Relaxed structures from a DFT study of an adlayer of CH3C on Al-terminated Al3Ti(110)

They can include metastable forms and reference structures, such as a clean host or a free molecule. Learned potentials proposed many of the starting structures, and made any amorphous part.

A slab (Al66C12H18Ti18), relaxed in rev-vdW-DF2 with the first 48 atoms held:
114
Lattice="10.842 0 0 -2.7105 12.9145 0 0 0 25" pbc="T T F"
Al 1.355 2.152 6
Al 4.066 2.152 6
Al 6.776 2.152 6
Al 9.487 2.152 6
Al -1.355 6.457 6
Al 1.355 6.457 6
Al 4.066 6.457 6
Al 6.776 6.457 6
Al -1.355 10.762 6
Al 1.355 10.762 6
Al 4.066 10.762 6
Al 6.776 10.762 6
Al 0 0 7.355
Ti 2.711 0 7.355
Al 5.421 0 7.355
Ti 8.132 0 7.355
Ti 0 4.305 7.355
Al 2.71 4.305 7.355
Ti 5.421 4.305 7.355
Al 8.132 4.305 7.355
Al 0 8.61 7.355
Ti 2.711 8.61 7.355
Al 5.421 8.61 7.355
Ti 8.131 8.61 7.355
Al 1.355 2.152 8.71
Al 4.066 2.152 8.71
Al 6.776 2.152 8.71
Al 9.487 2.152 8.71
Al -1.355 6.457 8.71
Al 1.355 6.457 8.71
Al 4.066 6.457 8.71
Al 6.776 6.457 8.71
Al -1.355 10.762 8.71
Al 1.355 10.762 8.71
Al 4.066 10.762 8.71
Al 6.776 10.762 8.71
Ti 0 0 10.066
Al 2.711 0 10.066
Ti 5.421 0 10.066
Al 8.132 0 10.066
Al 0 4.305 10.066
Ti 2.71 4.305 10.066
Al 5.421 4.305 10.066
Ti 8.132 4.305 10.066
Ti 0 8.61 10.066
Al 2.711 8.61 10.066
Ti 5.421 8.61 10.066
Al 8.131 8.61 10.066
Al 4.064 2.144 11.434
Al 6.775 2.16 11.389
Al 9.489 2.167 11.429
Al 1.366 6.466 11.409
Al 9.478 6.466 11.411
Al -1.361 10.766 11.401
Al 1.358 10.768 11.4
Al 4.066 10.77 11.441
Al 6.771 10.772 11.443
Al 1.354 2.154 11.472
Al 4.065 6.456 11.464
Al 6.781 6.458 11.466
Al 0 0.02 12.825
Al 2.719 4.291 12.781
Al 8.122 4.29 12.808
Al 5.419 8.65 12.8
Al 0.002 8.764 12.812
Al 5.421 0.022 12.857
Ti 2.715 0.086 12.939
Ti -0.009 4.247 12.927
Ti 2.695 8.56 12.932
Ti 8.149 8.569 12.934
Ti 5.414 12.846 12.936
Ti 5.429 4.383 12.965
Al 6.777 2.148 14.047
Al -1.308 6.289 14.099
Al 1.3 6.284 14.102
Al -1.323 10.827 14.075
Al 1.328 10.831 14.074
Al 9.391 2.014 14.151
Al 1.349 2.163 14.198
Al 4.167 2.296 14.153
Al 4.042 6.513 14.178
Al 6.81 6.504 14.177
Al 3.963 10.675 14.158
Al 6.871 10.67 14.164
C 2.818 1.02 14.83
C -0.116 3.306 14.83
C 2.541 7.65 14.806
C 8.296 7.662 14.807
C 5.423 11.861 14.802
C 5.421 5.317 14.88
C 2.44 8.127 16.246
C 5.394 12.369 16.238
C 2.874 0.511 16.261
C -0.193 3.807 16.264
C 5.437 4.811 16.312
C 8.396 8.124 16.251
H 7.226 0.106 16.412
H 9.718 4.386 16.434
H -1.528 8.726 16.403
H 1.526 8.739 16.388
H 1.081 12.825 16.43
H 8.997 0.073 16.46
H 4.539 4.199 16.531
H 6.308 4.151 16.49
H 0.644 4.496 16.495
H 3.291 8.783 16.511
H 7.548 8.784 16.52
H -0.688 12.752 16.478
H 2.865 1.31 17.023
H -0.173 3.005 17.023
H 2.406 7.314 16.991
H 8.421 7.304 16.989
H 5.363 11.567 16.997
H 5.473 5.613 17.07

A slab (Al66C14H21Ti18), relaxed in rev-vdW-DF2 with the first 48 atoms held:
119
Lattice="10.842 0 0 -2.7105 12.9145 0 0 0 25" pbc="T T F"
Al 1.355 2.152 6
Al 4.066 2.152 6
Al 6.776 2.152 6
Al 9.487 2.152 6
Al -1.355 6.457 6
Al 1.355 6.457 6
Al 4.066 6.457 6
Al 6.776 6.457 6
Al -1.355 10.762 6
Al 1.355 10.762 6
Al 4.066 10.762 6
Al 6.776 10.762 6
Al 0 0 7.355
Ti 2.711 0 7.355
Al 5.421 0 7.355
Ti 8.132 0 7.355
Ti 0 4.305 7.355
Al 2.71 4.305 7.355
Ti 5.421 4.305 7.355
Al 8.132 4.305 7.355
Al 0 8.61 7.355
Ti 2.711 8.61 7.355
Al 5.421 8.61 7.355
Ti 8.131 8.61 7.355
Al 1.355 2.152 8.71
Al 4.066 2.152 8.71
Al 6.776 2.152 8.71
Al 9.487 2.152 8.71
Al -1.355 6.457 8.71
Al 1.355 6.457 8.71
Al 4.066 6.457 8.71
Al 6.776 6.457 8.71
Al -1.355 10.762 8.71
Al 1.355 10.762 8.71
Al 4.066 10.762 8.71
Al 6.776 10.762 8.71
Ti 0 0 10.066
Al 2.711 0 10.066
Ti 5.421 0 10.066
Al 8.132 0 10.066
Al 0 4.305 10.066
Ti 2.71 4.305 10.066
Al 5.421 4.305 10.066
Ti 8.132 4.305 10.066
Ti 0 8.61 10.066
Al 2.711 8.61 10.066
Ti 5.421 8.61 10.066
Al 8.131 8.61 10.066
Al 1.356 2.169 11.426
Al 9.484 2.167 11.427
Al 1.369 6.453 11.414
Al 9.476 6.452 11.415
Al -1.353 10.781 11.412
Al 1.357 10.784 11.419
Al 4.073 10.767 11.43
Al 6.768 10.768 11.424
Al 4.066 2.184 11.458
Al 6.776 2.181 11.458
Al 4.057 6.453 11.485
Al 6.784 6.452 11.486
Al -0.004 0.09 12.777
Al 5.426 0.07 12.779
Al 2.804 4.34 12.808
Al 8.039 4.333 12.81
Al 5.418 8.65 12.773
Al 0.005 8.757 12.766
Ti -0.001 4.251 12.902
Ti 2.68 8.605 12.919
Ti 8.166 8.598 12.914
Ti 5.431 12.848 12.942
Ti -0.008 12.87 12.931
Ti 5.424 4.316 13.858
Al 1.376 2.065 14.137
Al 9.467 2.06 14.143
Al -1.301 6.265 14.11
Al 1.302 6.269 14.109
Al -1.386 10.672 14.13
Al 1.388 10.71 14.139
Al 4.012 10.695 14.14
Al 6.832 10.653 14.129
Al 3.967 1.991 14.185
Al 6.877 1.99 14.184
Al 3.984 6.623 14.222
Al 6.859 6.619 14.223
C 0.002 3.35 14.793
C 2.435 7.724 14.81
C 8.406 7.719 14.809
C 5.446 11.889 14.815
C -0.023 11.956 14.804
C 5.421 2.865 15.238
C 5.419 5.755 15.276
C 0.003 3.815 16.241
C 2.289 8.204 16.245
C 8.557 8.199 16.244
C -0.06 12.405 16.257
C 5.487 12.361 16.261
H 9.09 0.076 16.448
H -1.321 8.731 16.381
H 1.324 8.732 16.388
H 1.764 0.128 16.451
H 3.534 0.108 16.509
H 7.321 0.081 16.5
H 0.892 4.441 16.456
H -0.881 4.45 16.455
H 3.079 8.934 16.508
H 7.766 8.927 16.511
C 5.429 2.694 16.748
C 5.421 5.974 16.781
H -0.002 2.996 16.982
H 2.322 7.397 16.998
H 8.531 7.392 16.997
H 5.504 11.544 17.003
H -0.092 11.577 16.988
H 5.428 1.639 17.075
H 5.426 7.038 17.077
H 4.545 3.171 17.209
H 6.32 3.166 17.199
H 4.533 5.517 17.252
H 6.305 5.508 17.251

A slab (Al66C14H21Ti18), relaxed in rev-vdW-DF2 with the first 48 atoms held:
119
Lattice="10.842 0 0 -2.7105 12.9145 0 0 0 25" pbc="T T F"
Al 1.355 2.152 6
Al 4.066 2.152 6
Al 6.776 2.152 6
Al 9.487 2.152 6
Al -1.355 6.457 6
Al 1.355 6.457 6
Al 4.066 6.457 6
Al 6.776 6.457 6
Al -1.355 10.762 6
Al 1.355 10.762 6
Al 4.066 10.762 6
Al 6.776 10.762 6
Al 0 0 7.355
Ti 2.711 0 7.355
Al 5.421 0 7.355
Ti 8.132 0 7.355
Ti 0 4.305 7.355
Al 2.71 4.305 7.355
Ti 5.421 4.305 7.355
Al 8.132 4.305 7.355
Al 0 8.61 7.355
Ti 2.711 8.61 7.355
Al 5.421 8.61 7.355
Ti 8.131 8.61 7.355
Al 1.355 2.152 8.71
Al 4.066 2.152 8.71
Al 6.776 2.152 8.71
Al 9.487 2.152 8.71
Al -1.355 6.457 8.71
Al 1.355 6.457 8.71
Al 4.066 6.457 8.71
Al 6.776 6.457 8.71
Al -1.355 10.762 8.71
Al 1.355 10.762 8.71
Al 4.066 10.762 8.71
Al 6.776 10.762 8.71
Ti 0 0 10.066
Al 2.711 0 10.066
Ti 5.421 0 10.066
Al 8.132 0 10.066
Al 0 4.305 10.066
Ti 2.71 4.305 10.066
Al 5.421 4.305 10.066
Ti 8.132 4.305 10.066
Ti 0 8.61 10.066
Al 2.711 8.61 10.066
Ti 5.421 8.61 10.066
Al 8.131 8.61 10.066
Al 4.067 2.139 11.371
Al 6.774 2.136 11.37
Al 1.345 2.158 11.437
Al 9.499 2.156 11.439
Al -1.353 6.483 11.432
Al 1.356 6.484 11.432
Al 4.057 6.481 11.404
Al 6.786 6.48 11.403
Al -1.349 10.764 11.433
Al 1.348 10.759 11.434
Al 4.071 10.769 11.433
Al 6.773 10.773 11.431
Al 0.001 0.04 12.787
Al 5.42 0.013 12.815
Al 2.618 4.346 12.752
Al 8.224 4.347 12.752
Al 0.002 8.673 12.794
Al 5.42 8.699 12.786
Ti 2.711 8.546 12.943
Ti 8.135 8.548 12.938
Ti 0 4.239 12.993
Ti 5.421 4.31 12.96
Ti -0.004 12.882 12.956
Ti 5.425 12.876 12.953
Al 4.067 2.164 14.046
Al 6.775 2.162 14.046
Al 1.394 2.017 14.14
Al 9.445 2.015 14.142
Al -1.289 6.402 14.139
Al 1.291 6.402 14.137
Al 4.131 6.392 14.118
Al 6.711 6.392 14.12
Al -1.392 10.662 14.149
Al 1.397 10.688 14.152
Al 4.023 10.686 14.153
Al 6.816 10.661 14.155
C 6.979 4.25 14.349
C 3.863 4.251 14.35
C -0.002 3.285 14.835
C 2.717 7.583 14.818
C 8.125 7.579 14.818
C -0.014 11.924 14.822
C 5.435 11.924 14.821
C 3.587 4.302 15.866
C 7.255 4.305 15.864
H 2.532 4.501 16.111
H 8.315 4.48 16.108
C 0.004 3.597 16.337
C 2.738 8.067 16.259
C 8.108 8.072 16.257
C -0.02 12.418 16.259
C 5.439 12.422 16.256
H 7.276 0.164 16.447
H 3.866 3.359 16.381
H 6.953 3.373 16.384
H 4.192 5.086 16.369
H 6.67 5.106 16.363
H 1.794 0.123 16.462
H 9.048 0.125 16.46
H 3.566 0.155 16.454
H 0.01 4.69 16.517
H 1.859 8.706 16.476
H 3.63 8.695 16.457
H 7.22 8.705 16.454
H 8.991 8.706 16.471
H 0.881 3.179 16.862
H 9.967 3.189 16.867
H 2.739 7.257 17.009
H 8.104 7.264 17.011
H -0.004 11.613 17.015
H 5.419 11.62 17.015

A slab (Al66C14H21Ti18), relaxed in rev-vdW-DF2 with the first 48 atoms held:
119
Lattice="10.842 0 0 -2.7105 12.9145 0 0 0 25" pbc="T T F"
Al 1.355 2.152 6
Al 4.066 2.152 6
Al 6.776 2.152 6
Al 9.487 2.152 6
Al -1.355 6.457 6
Al 1.355 6.457 6
Al 4.066 6.457 6
Al 6.776 6.457 6
Al -1.355 10.762 6
Al 1.355 10.762 6
Al 4.066 10.762 6
Al 6.776 10.762 6
Al 0 0 7.355
Ti 2.711 0 7.355
Al 5.421 0 7.355
Ti 8.132 0 7.355
Ti 0 4.305 7.355
Al 2.71 4.305 7.355
Ti 5.421 4.305 7.355
Al 8.132 4.305 7.355
Al 0 8.61 7.355
Ti 2.711 8.61 7.355
Al 5.421 8.61 7.355
Ti 8.131 8.61 7.355
Al 1.355 2.152 8.71
Al 4.066 2.152 8.71
Al 6.776 2.152 8.71
Al 9.487 2.152 8.71
Al -1.355 6.457 8.71
Al 1.355 6.457 8.71
Al 4.066 6.457 8.71
Al 6.776 6.457 8.71
Al -1.355 10.762 8.71
Al 1.355 10.762 8.71
Al 4.066 10.762 8.71
Al 6.776 10.762 8.71
Ti 0 0 10.066
Al 2.711 0 10.066
Ti 5.421 0 10.066
Al 8.132 0 10.066
Al 0 4.305 10.066
Ti 2.71 4.305 10.066
Al 5.421 4.305 10.066
Ti 8.132 4.305 10.066
Ti 0 8.61 10.066
Al 2.711 8.61 10.066
Ti 5.421 8.61 10.066
Al 8.131 8.61 10.066
Al 1.351 2.165 11.426
Al 9.485 2.165 11.427
Al 1.357 6.458 11.432
Al 9.479 6.45 11.397
Al 1.348 10.774 11.407
Al 4.077 10.775 11.409
Al 4.062 2.188 11.456
Al 6.779 2.192 11.459
Al 6.775 6.434 11.455
Al 4.059 6.457 11.488
Al -1.348 10.767 11.454
Al 6.777 10.762 11.46
Al 0.001 0.043 12.771
Al 5.425 0.093 12.755
Al 2.775 4.37 12.825
Al 8.072 4.378 12.838
Al -0.008 8.63 12.805
Al 5.427 8.621 12.778
Ti -0.01 4.254 12.912
Ti 2.687 8.594 12.903
Ti 0.011 12.877 12.926
Ti 5.418 12.859 12.936
Ti 8.149 8.7 12.964
Ti 5.433 4.345 13.789
Al -1.341 6.486 14.049
Al 1.386 2.06 14.129
Al 9.463 2.065 14.129
Al 1.407 10.632 14.096
Al 4.011 10.631 14.101
Al 3.983 1.998 14.184
Al 6.874 1.998 14.178
Al 1.241 6.324 14.152
Al 3.972 6.587 14.217
Al 6.918 6.658 14.183
Al -1.31 10.807 14.164
Al 6.755 10.781 14.178
C 0.011 3.336 14.785
C 2.478 7.717 14.815
C 5.297 11.948 14.824
C 0.148 11.976 14.818
C 8.157 9.624 14.888
C 5.432 2.898 15.208
C 5.47 5.756 15.222
C -0.003 3.81 16.23
C 2.344 8.222 16.242
C 8.212 9.143 16.327
C 0.203 12.408 16.274
C 5.246 12.394 16.277
H -0.865 4.48 16.416
H 1.379 8.751 16.387
H 3.869 0.006 16.499
H 7.01 0.011 16.496
H 2.11 0.22 16.507
H 8.771 0.195 16.503
H 0.905 4.403 16.46
H -1.752 8.487 16.491
H 3.137 8.959 16.486
H 7.323 8.535 16.584
C 5.442 2.787 16.725
C 5.441 6.017 16.722
H -0.051 2.996 16.975
H 5.395 7.088 16.987
H 2.388 7.429 17.009
H 0.113 11.576 16.994
H 5.322 11.568 17.006
H 5.452 1.746 17.093
H 8.269 9.958 17.07
H 4.553 3.271 17.168
H 6.328 3.285 17.157
H 4.568 5.535 17.195
H 6.34 5.607 17.216

A slab (Al66C14H21Ti18), relaxed in rev-vdW-DF2 with the first 48 atoms held:
119
Lattice="10.842 0 0 -2.7105 12.9145 0 0 0 25" pbc="T T F"
Al 1.355 2.152 6
Al 4.066 2.152 6
Al 6.776 2.152 6
Al 9.487 2.152 6
Al -1.355 6.457 6
Al 1.355 6.457 6
Al 4.066 6.457 6
Al 6.776 6.457 6
Al -1.355 10.762 6
Al 1.355 10.762 6
Al 4.066 10.762 6
Al 6.776 10.762 6
Al 0 0 7.355
Ti 2.711 0 7.355
Al 5.421 0 7.355
Ti 8.132 0 7.355
Ti 0 4.305 7.355
Al 2.71 4.305 7.355
Ti 5.421 4.305 7.355
Al 8.132 4.305 7.355
Al 0 8.61 7.355
Ti 2.711 8.61 7.355
Al 5.421 8.61 7.355
Ti 8.131 8.61 7.355
Al 1.355 2.152 8.71
Al 4.066 2.152 8.71
Al 6.776 2.152 8.71
Al 9.487 2.152 8.71
Al -1.355 6.457 8.71
Al 1.355 6.457 8.71
Al 4.066 6.457 8.71
Al 6.776 6.457 8.71
Al -1.355 10.762 8.71
Al 1.355 10.762 8.71
Al 4.066 10.762 8.71
Al 6.776 10.762 8.71
Ti 0 0 10.066
Al 2.711 0 10.066
Ti 5.421 0 10.066
Al 8.132 0 10.066
Al 0 4.305 10.066
Ti 2.71 4.305 10.066
Al 5.421 4.305 10.066
Ti 8.132 4.305 10.066
Ti 0 8.61 10.066
Al 2.711 8.61 10.066
Ti 5.421 8.61 10.066
Al 8.131 8.61 10.066
Al 1.356 2.17 11.427
Al 9.484 2.168 11.428
Al 1.368 6.453 11.413
Al 9.475 6.452 11.415
Al -1.353 10.782 11.412
Al 1.356 10.784 11.417
Al 4.073 10.768 11.43
Al 6.768 10.768 11.423
Al 4.066 2.183 11.456
Al 6.776 2.182 11.458
Al 4.057 6.454 11.486
Al 6.784 6.453 11.486
Al -0.004 0.091 12.777
Al 5.426 0.072 12.78
Al 2.803 4.339 12.808
Al 8.038 4.334 12.81
Al 5.418 8.651 12.773
Al 0.005 8.758 12.765
Ti -0.002 4.252 12.902
Ti 2.679 8.605 12.918
Ti 8.166 8.599 12.915
Ti 5.43 12.849 12.943
Ti -0.008 12.87 12.931
Ti 5.423 4.318 13.858
Al 1.375 2.065 14.138
Al 9.466 2.061 14.143
Al -1.302 6.267 14.11
Al 1.302 6.267 14.107
Al -1.385 10.672 14.133
Al 1.389 10.711 14.136
Al 4.013 10.693 14.138
Al 6.832 10.655 14.129
Al 3.966 1.993 14.182
Al 6.876 1.991 14.184
Al 3.983 6.625 14.223
Al 6.858 6.62 14.222
C 0.001 3.35 14.793
C 2.431 7.725 14.808
C 8.403 7.72 14.809
C 5.444 11.89 14.815
C -0.02 11.956 14.804
C 5.419 2.866 15.237
C 5.418 5.756 15.276
C 0.001 3.814 16.241
C 2.278 8.205 16.242
C 8.548 8.199 16.244
C -0.046 12.405 16.257
C 5.479 12.361 16.261
H 9.075 0.085 16.45
H -1.334 8.737 16.387
H 1.313 8.735 16.377
H 1.785 0.135 16.455
H 3.555 0.102 16.502
H 7.305 0.069 16.5
H 0.892 4.438 16.458
H -0.88 4.454 16.453
H 3.067 8.934 16.51
H 7.751 8.923 16.51
C 5.422 2.697 16.748
C 5.421 5.975 16.78
H -0.008 2.996 16.982
H 2.304 7.397 16.995
H 8.524 7.391 16.996
H 5.505 11.542 17.002
H -0.079 11.578 16.988
H 5.423 1.642 17.077
H 5.424 7.039 17.076
H 4.535 3.171 17.203
H 6.309 3.173 17.201
H 6.306 5.51 17.25
H 4.535 5.515 17.251

A slab (Al66C16H24Ti18), relaxed in rev-vdW-DF2 with the first 48 atoms held:
124
Lattice="10.842 0 0 -2.7105 12.9145 0 0 0 25" pbc="T T F"
Al 1.355 2.152 6
Al 4.066 2.152 6
Al 6.776 2.152 6
Al 9.487 2.152 6
Al -1.355 6.457 6
Al 1.355 6.457 6
Al 4.066 6.457 6
Al 6.776 6.457 6
Al -1.355 10.762 6
Al 1.355 10.762 6
Al 4.066 10.762 6
Al 6.776 10.762 6
Al 0 0 7.355
Ti 2.711 0 7.355
Al 5.421 0 7.355
Ti 8.132 0 7.355
Ti 0 4.305 7.355
Al 2.71 4.305 7.355
Ti 5.421 4.305 7.355
Al 8.132 4.305 7.355
Al 0 8.61 7.355
Ti 2.711 8.61 7.355
Al 5.421 8.61 7.355
Ti 8.131 8.61 7.355
Al 1.355 2.152 8.71
Al 4.066 2.152 8.71
Al 6.776 2.152 8.71
Al 9.487 2.152 8.71
Al -1.355 6.457 8.71
Al 1.355 6.457 8.71
Al 4.066 6.457 8.71
Al 6.776 6.457 8.71
Al -1.355 10.762 8.71
Al 1.355 10.762 8.71
Al 4.066 10.762 8.71
Al 6.776 10.762 8.71
Ti 0 0 10.066
Al 2.711 0 10.066
Ti 5.421 0 10.066
Al 8.132 0 10.066
Al 0 4.305 10.066
Ti 2.71 4.305 10.066
Al 5.421 4.305 10.066
Ti 8.132 4.305 10.066
Ti 0 8.61 10.066
Al 2.711 8.61 10.066
Ti 5.421 8.61 10.066
Al 8.131 8.61 10.066
Al 6.768 2.15 11.423
Al 1.355 2.171 11.418
Al 4.073 2.156 11.426
Al 9.489 2.166 11.416
Al 6.774 6.441 11.365
Al 9.488 6.442 11.365
Al -1.344 10.775 11.39
Al 6.767 10.777 11.392
Al 1.359 6.472 11.463
Al 4.062 6.474 11.464
Al 1.354 10.768 11.484
Al 4.069 10.768 11.481
Al 0.001 0.145 12.755
Al 5.421 0.052 12.763
Al 2.714 4.322 12.778
Al 8.127 4.316 12.797
Al 0.189 8.604 12.769
Al 5.233 8.603 12.77
Ti 5.429 4.247 12.942
Ti -0.009 4.262 12.931
Ti -0.032 12.89 12.927
Ti 5.456 12.885 12.923
Ti 8.132 8.594 12.954
Ti 2.711 8.589 13.829
Al 6.792 6.457 14.042
Al 9.469 6.458 14.042
Al 1.393 2.08 14.144
Al 4.02 2.07 14.138
Al 6.834 2.065 14.138
Al 9.45 2.077 14.14
Al -1.428 10.639 14.076
Al 6.847 10.637 14.078
Al 1.26 6.22 14.183
Al 4.158 6.216 14.188
Al 1.325 10.961 14.219
Al 4.095 10.959 14.215
C -1.122 8.548 14.335
C 6.543 8.546 14.335
C 0 3.313 14.821
C 5.431 3.272 14.828
C -0.235 12.009 14.825
C 5.652 12.009 14.823
C 2.709 7.135 15.217
C 2.71 10.022 15.271
C -0.826 8.582 15.852
C 6.252 8.572 15.853
H 5.176 8.636 16.081
H 0.248 8.687 16.075
C -0.02 3.8 16.261
C 5.449 3.763 16.267
C -0.377 12.484 16.261
C 5.788 12.484 16.259
H 1.355 0.067 16.419
H 9.469 0.085 16.415
H 6.317 4.429 16.444
H -0.887 4.468 16.439
H -1.182 7.67 16.373
H 6.644 7.672 16.372
H -1.356 9.416 16.36
H 6.753 9.423 16.361
H 3.106 0.324 16.512
H 7.715 0.312 16.511
H 0.883 4.398 16.495
H 4.547 4.363 16.499
C 2.705 6.941 16.731
C 2.718 10.232 16.78
H -0.071 2.99 17.011
H 5.498 2.954 17.017
H 2.723 5.882 17.044
H -0.305 11.681 17.016
H 5.73 11.68 17.014
H 2.705 11.295 17.081
H 1.81 7.39 17.195
H 3.579 7.422 17.203
H 3.613 9.784 17.247
H 1.845 9.757 17.261

A slab (Al66C16H24Ti18), relaxed in rev-vdW-DF2 with the first 48 atoms held:
124
Lattice="10.842 0 0 -2.7105 12.9145 0 0 0 25" pbc="T T F"
Al 1.355 2.152 6
Al 4.066 2.152 6
Al 6.776 2.152 6
Al 9.487 2.152 6
Al -1.355 6.457 6
Al 1.355 6.457 6
Al 4.066 6.457 6
Al 6.776 6.457 6
Al -1.355 10.762 6
Al 1.355 10.762 6
Al 4.066 10.762 6
Al 6.776 10.762 6
Al 0 0 7.355
Ti 2.711 0 7.355
Al 5.421 0 7.355
Ti 8.132 0 7.355
Ti 0 4.305 7.355
Al 2.71 4.305 7.355
Ti 5.421 4.305 7.355
Al 8.132 4.305 7.355
Al 0 8.61 7.355
Ti 2.711 8.61 7.355
Al 5.421 8.61 7.355
Ti 8.131 8.61 7.355
Al 1.355 2.152 8.71
Al 4.066 2.152 8.71
Al 6.776 2.152 8.71
Al 9.487 2.152 8.71
Al -1.355 6.457 8.71
Al 1.355 6.457 8.71
Al 4.066 6.457 8.71
Al 6.776 6.457 8.71
Al -1.355 10.762 8.71
Al 1.355 10.762 8.71
Al 4.066 10.762 8.71
Al 6.776 10.762 8.71
Ti 0 0 10.066
Al 2.711 0 10.066
Ti 5.421 0 10.066
Al 8.132 0 10.066
Al 0 4.305 10.066
Ti 2.71 4.305 10.066
Al 5.421 4.305 10.066
Ti 8.132 4.305 10.066
Ti 0 8.61 10.066
Al 2.711 8.61 10.066
Ti 5.421 8.61 10.066
Al 8.131 8.61 10.066
Al 1.343 2.143 11.409
Al 4.078 2.143 11.399
Al 1.351 6.484 11.409
Al 4.071 6.487 11.415
Al 6.776 6.484 11.442
Al 1.353 10.761 11.406
Al 4.062 10.782 11.434
Al 9.494 2.136 11.49
Al 6.769 2.154 11.482
Al -1.353 6.488 11.455
Al -1.349 10.761 11.478
Al 6.772 10.764 11.498
Al 2.713 4.461 12.749
Al 10.731 0.001 12.801
Al 5.51 0.063 12.774
Al 8.13 4.327 12.756
Al -0.072 8.641 12.786
Al 5.518 8.648 12.81
Ti 0.05 4.268 12.904
Ti 5.374 4.303 12.888
Ti 2.714 8.564 12.896
Ti 0.019 12.881 12.873
Ti 8.176 8.544 13.804
Ti 8.059 0.095 13.868
Al 1.398 1.935 14.099
Al 4.002 1.93 14.103
Al 6.661 6.288 14.146
Al 1.352 6.358 14.127
Al 4.08 6.397 14.129
Al 1.403 10.576 14.1
Al 3.977 10.569 14.134
Al 6.661 2.391 14.223
Al 9.546 2.355 14.229
Al -1.228 6.252 14.158
Al -1.263 10.895 14.196
Al 6.764 10.78 14.297
C 0.289 3.39 14.811
C 5.062 3.434 14.787
C 2.695 7.661 14.792
C 0.256 12.027 14.789
C 8.147 7.095 15.199
C 8.092 1.519 15.281
C 8.252 9.909 15.278
C 5.23 11.609 15.273
C 0.46 3.874 16.241
C 4.865 3.918 16.215
C 2.668 8.116 16.243
C 0.418 12.502 16.224
H 3.883 4.424 16.326
H 4.107 0.094 16.364
H 1.419 4.42 16.361
H 1.792 8.768 16.438
H 2.354 0.335 16.493
H -0.334 4.591 16.526
H 5.628 4.669 16.499
H 3.563 8.72 16.489
C 8.12 6.857 16.701
C 8.082 1.764 16.782
C 8.376 10.086 16.781
C 5.127 11.428 16.776
H 0.46 3.067 16.995
H 4.892 3.115 16.973
H 8.088 5.788 16.978
H 2.625 7.291 16.977
H 0.371 11.696 16.977
H 8.092 2.833 17.059
H 5.167 10.374 17.104
H 8.383 11.142 17.106
H 7.237 7.331 17.166
H 9.011 7.287 17.192
H -1.53 9.632 17.154
H 4.174 11.841 17.153
H 7.188 1.319 17.255
H 8.961 1.303 17.267
H 7.549 9.592 17.318
H 5.936 11.959 17.304

A slab (Al66C16H24Ti18), relaxed in rev-vdW-DF2 with the first 48 atoms held:
124
Lattice="10.842 0 0 -2.7105 12.9145 0 0 0 25" pbc="T T F"
Al 1.355 2.152 6
Al 4.066 2.152 6
Al 6.776 2.152 6
Al 9.487 2.152 6
Al -1.355 6.457 6
Al 1.355 6.457 6
Al 4.066 6.457 6
Al 6.776 6.457 6
Al -1.355 10.762 6
Al 1.355 10.762 6
Al 4.066 10.762 6
Al 6.776 10.762 6
Al 0 0 7.355
Ti 2.711 0 7.355
Al 5.421 0 7.355
Ti 8.132 0 7.355
Ti 0 4.305 7.355
Al 2.71 4.305 7.355
Ti 5.421 4.305 7.355
Al 8.132 4.305 7.355
Al 0 8.61 7.355
Ti 2.711 8.61 7.355
Al 5.421 8.61 7.355
Ti 8.131 8.61 7.355
Al 1.355 2.152 8.71
Al 4.066 2.152 8.71
Al 6.776 2.152 8.71
Al 9.487 2.152 8.71
Al -1.355 6.457 8.71
Al 1.355 6.457 8.71
Al 4.066 6.457 8.71
Al 6.776 6.457 8.71
Al -1.355 10.762 8.71
Al 1.355 10.762 8.71
Al 4.066 10.762 8.71
Al 6.776 10.762 8.71
Ti 0 0 10.066
Al 2.711 0 10.066
Ti 5.421 0 10.066
Al 8.132 0 10.066
Al 0 4.305 10.066
Ti 2.71 4.305 10.066
Al 5.421 4.305 10.066
Ti 8.132 4.305 10.066
Ti 0 8.61 10.066
Al 2.711 8.61 10.066
Ti 5.421 8.61 10.066
Al 8.131 8.61 10.066
Al 4.068 2.148 11.407
Al 1.36 2.17 11.437
Al 4.054 6.451 11.4
Al 6.794 6.451 11.408
Al -1.357 10.774 11.422
Al 1.354 10.773 11.416
Al 6.768 2.159 11.472
Al 9.49 2.158 11.495
Al 9.48 6.446 11.489
Al 1.363 6.46 11.482
Al 4.064 10.809 11.464
Al 6.781 10.801 11.453
Al 5.431 8.74 12.732
Al 5.49 0.045 12.788
Al 10.741 0.037 12.823
Al 8.241 4.318 12.804
Al 2.633 4.376 12.785
Al -0.002 8.651 12.753
Ti 5.403 4.285 12.873
Ti 2.74 8.6 12.873
Ti 8.108 8.582 12.902
Ti -0.009 12.85 12.903
Ti 0.081 4.386 13.857
Ti 5.372 12.904 13.853
Al 1.447 1.961 14.128
Al 4.011 1.964 14.108
Al 4.132 6.282 14.091
Al 6.734 6.287 14.09
Al -1.393 10.681 14.123
Al 1.387 10.652 14.112
Al 6.664 2.295 14.186
Al 1.466 6.684 14.215
Al 9.441 6.651 14.22
Al 3.972 10.532 14.211
Al 6.859 10.578 14.199
Al 9.511 2.181 14.286
C 5.152 3.431 14.784
C 7.878 7.715 14.815
C 3.04 7.766 14.792
C 0.019 11.906 14.791
C 5.399 11.428 15.246
C 8.007 1.338 15.301
C 0.197 3.009 15.275
C 0.043 5.817 15.278
C 4.969 3.915 16.212
C 3.19 8.195 16.243
C 0.045 12.369 16.24
H 3.991 4.43 16.329
C 7.75 8.164 16.262
H 3.641 0.094 16.435
H 4.214 8.566 16.446
H 1.869 0.074 16.48
H 5.743 4.66 16.489
H 6.747 8.589 16.461
H 2.501 9.028 16.493
H 8.478 8.965 16.502
C 7.886 1.672 16.777
C 0.323 2.788 16.771
C 0.053 6.028 16.782
C 5.421 11.371 16.764
H 7.898 2.755 16.996
H 4.997 3.115 16.972
H 3.005 7.386 16.971
H 7.897 7.354 16.998
H 0.073 11.547 16.977
H 0.267 1.727 17.074
H 1.292 3.171 17.139
H 0.047 7.092 17.08
H 6.941 1.275 17.189
H 0.943 5.569 17.247
H 5.455 10.345 17.169
H 4.526 11.851 17.197
H 6.301 11.9 17.171
H -0.464 3.322 17.326
H -0.829 5.562 17.256
H 8.703 1.218 17.362
